Relaxed surfaces of Pt5TaSi (P4/mmm)

Miller indices refer to the conventional cell with roughly a = 4.0 Å, c = 6.9 Å. A slab's termination, or an adsorbate's site, needn't be the most stable one. Unless it was free, the lattice is the bulk crystal's, which may come from another functional.

A (112) slab (20 Pt, 4 Si and 4 Ta atoms), relaxed in RPBE:
28
Lattice="5.6828 0 0 0 9.0066 0 0 0 21.8437" pbc="T T F"
Pt 1.424 3.132 7.453
Pt 4.259 3.132 7.453
Si 2.841 0.956 7.572
Pt 0 5.446 7.601
Pt 1.466 7.864 7.795
Pt 4.217 7.864 7.795
Ta 2.841 5.464 7.853
Pt 1.42 1.223 9.594
Pt 4.263 1.223 9.594
Ta 0 3.673 9.683
Si 0 8.162 9.71
Pt 2.841 3.618 9.886
Pt 1.417 6.064 10.069
Pt 4.266 6.064 10.069
Pt 1.425 8.406 11.774
Pt 4.258 8.406 11.774
Pt 0 1.845 11.957
Si 2.841 6.308 12.134
Ta 2.841 1.79 12.161
Pt 1.421 4.24 12.25
Pt 4.262 4.24 12.25
Ta 0 0 13.991
Pt 1.375 6.606 14.048
Pt 4.308 6.606 14.048
Pt 2.841 0.018 14.243
Si 0 4.507 14.272
Pt 1.417 2.332 14.391
Pt 4.266 2.332 14.391

A (112) slab with H added as an adsorbate (1 H, 20 Pt, 4 Si and 4 Ta atoms), relaxed in RPBE with the first 14 atoms held:
29
Lattice="5.6828 0 0 0 9.0066 0 0 0 21.8437" pbc="T T F"
Pt 1.424 3.132 6.203
Pt 4.259 3.132 6.203
Si 2.841 0.956 6.322
Pt 0 5.446 6.351
Pt 1.466 7.864 6.545
Pt 4.217 7.864 6.545
Ta 2.841 5.464 6.603
Pt 1.42 1.223 8.344
Pt 4.263 1.223 8.344
Ta 0 3.673 8.433
Si 0 8.162 8.46
Pt 2.841 3.618 8.636
Pt 1.417 6.064 8.819
Pt 4.266 6.064 8.819
Pt 1.423 8.394 10.517
Pt 4.26 8.394 10.517
Pt 0 1.817 10.75
Ta 2.841 1.777 10.887
Si 2.841 6.291 10.881
Pt 1.415 4.219 10.991
Pt 4.268 4.219 10.991
Pt 1.376 6.57 12.803
Pt 4.307 6.57 12.803
Ta 0 8.934 12.752
Pt 2.841 8.967 12.946
Si 0 4.478 13.05
Pt 1.404 2.308 13.162
Pt 4.279 2.308 13.162
H 2.841 2.543 14.189

A (112) slab with H added as an adsorbate (1 H, 20 Pt, 4 Si and 4 Ta atoms), relaxed in RPBE with the first 14 atoms held:
29
Lattice="5.6828 0 0 0 9.0066 0 0 0 21.8437" pbc="T T F"
Pt 1.424 3.132 6.203
Pt 4.259 3.132 6.203
Si 2.841 0.956 6.322
Pt 0 5.446 6.351
Pt 1.466 7.864 6.545
Pt 4.217 7.864 6.545
Ta 2.841 5.464 6.603
Pt 1.42 1.223 8.344
Pt 4.263 1.223 8.344
Ta 0 3.673 8.433
Si 0 8.162 8.46
Pt 2.841 3.618 8.636
Pt 1.417 6.064 8.819
Pt 4.266 6.064 8.819
Pt 1.416 8.395 10.51
Pt 4.252 8.408 10.521
Pt 0.03 1.831 10.736
Ta 2.839 1.786 10.898
Si 2.832 6.304 10.88
Pt 1.418 4.219 10.996
Pt 4.262 4.232 10.996
Ta 5.663 8.991 12.748
Pt 1.354 6.595 12.788
Pt 4.292 6.607 12.797
Pt 2.791 0.002 12.954
Si 5.675 4.509 13.042
Pt 4.215 2.316 13.114
Pt 1.314 2.361 13.217
H 1.707 2.347 14.753

A (112) slab with CO added as an adsorbate (1 C, 1 O, 20 Pt, 4 Si and 4 Ta atoms), relaxed in RPBE with the first 14 atoms held:
30
Lattice="5.6828 0 0 0 9.0066 0 0 0 21.8437" pbc="T T F"
Pt 1.424 3.132 6.203
Pt 4.259 3.132 6.203
Si 2.841 0.956 6.322
Pt 0 5.446 6.351
Pt 1.466 7.864 6.545
Pt 4.217 7.864 6.545
Ta 2.841 5.464 6.603
Pt 1.42 1.223 8.344
Pt 4.263 1.223 8.344
Ta 0 3.673 8.433
Si 0 8.162 8.46
Pt 2.841 3.618 8.636
Pt 1.417 6.064 8.819
Pt 4.266 6.064 8.819
Pt 1.424 8.39 10.507
Pt 4.259 8.39 10.507
Pt 0 1.804 10.801
Ta 2.841 1.763 10.833
Si 2.841 6.288 10.874
Pt 1.415 4.2 10.986
Pt 4.268 4.201 10.986
Pt 1.377 6.56 12.805
Pt 4.306 6.56 12.805
Ta 0 8.901 12.755
Pt 2.842 8.947 12.921
Si 0 4.484 13.046
Pt 1.419 2.331 13.199
Pt 4.264 2.331 13.199
C 2.842 2.473 14.69
O 2.842 2.583 15.863

A (112) slab with CO added as an adsorbate (1 C, 1 O, 20 Pt, 4 Si and 4 Ta atoms), relaxed in RPBE with the first 14 atoms held:
30
Lattice="5.6828 0 0 0 9.0066 0 0 0 21.8437" pbc="T T F"
Pt 1.424 3.132 6.203
Pt 4.259 3.132 6.203
Si 2.841 0.956 6.322
Pt 0 5.446 6.351
Pt 1.466 7.864 6.545
Pt 4.217 7.864 6.545
Ta 2.841 5.464 6.603
Pt 1.42 1.223 8.344
Pt 4.263 1.223 8.344
Ta 0 3.673 8.433
Si 0 8.162 8.46
Pt 2.841 3.618 8.636
Pt 1.417 6.064 8.819
Pt 4.266 6.064 8.819
Pt 1.438 8.403 10.515
Pt 4.273 8.383 10.505
Ta 2.831 1.767 10.841
Pt 5.614 1.818 10.796
Si 2.858 6.306 10.872
Pt 1.415 4.221 10.98
Pt 4.245 4.206 11.017
Ta 0.058 8.931 12.74
Pt 1.432 6.603 12.822
Pt 4.344 6.589 12.801
Pt 2.938 0.002 12.954
Si 0.037 4.556 12.986
Pt 1.487 2.299 13.085
Pt 4.382 2.422 13.305
C 4.065 2.5 15.163
O 3.866 2.518 16.302

A (112) slab with CO added as an adsorbate (1 C, 1 O, 20 Pt, 4 Si and 4 Ta atoms), relaxed in RPBE with the first 14 atoms held:
30
Lattice="5.6828 0 0 0 9.0066 0 0 0 21.8437" pbc="T T F"
Pt 1.424 3.132 6.203
Pt 4.259 3.132 6.203
Si 2.841 0.956 6.322
Pt 0 5.446 6.351
Pt 1.466 7.864 6.545
Pt 4.217 7.864 6.545
Ta 2.841 5.464 6.603
Pt 1.42 1.223 8.344
Pt 4.263 1.223 8.344
Ta 0 3.673 8.433
Si 0 8.162 8.46
Pt 2.841 3.618 8.636
Pt 1.417 6.064 8.819
Pt 4.266 6.064 8.819
Pt 1.418 8.417 10.528
Pt 4.263 8.417 10.528
Pt 0 1.862 10.687
Ta 2.841 1.788 10.899
Si 2.841 6.334 10.882
Pt 1.421 4.253 10.988
Pt 4.261 4.253 10.988
Pt 1.383 6.592 12.788
Pt 4.298 6.592 12.788
Ta 5.682 0.015 12.857
Pt 2.84 0.029 12.966
Si 5.682 4.518 13.005
Pt 1.421 2.372 13.121
Pt 4.26 2.372 13.121
C 0.004 8.726 15
O 0.006 8.592 16.146
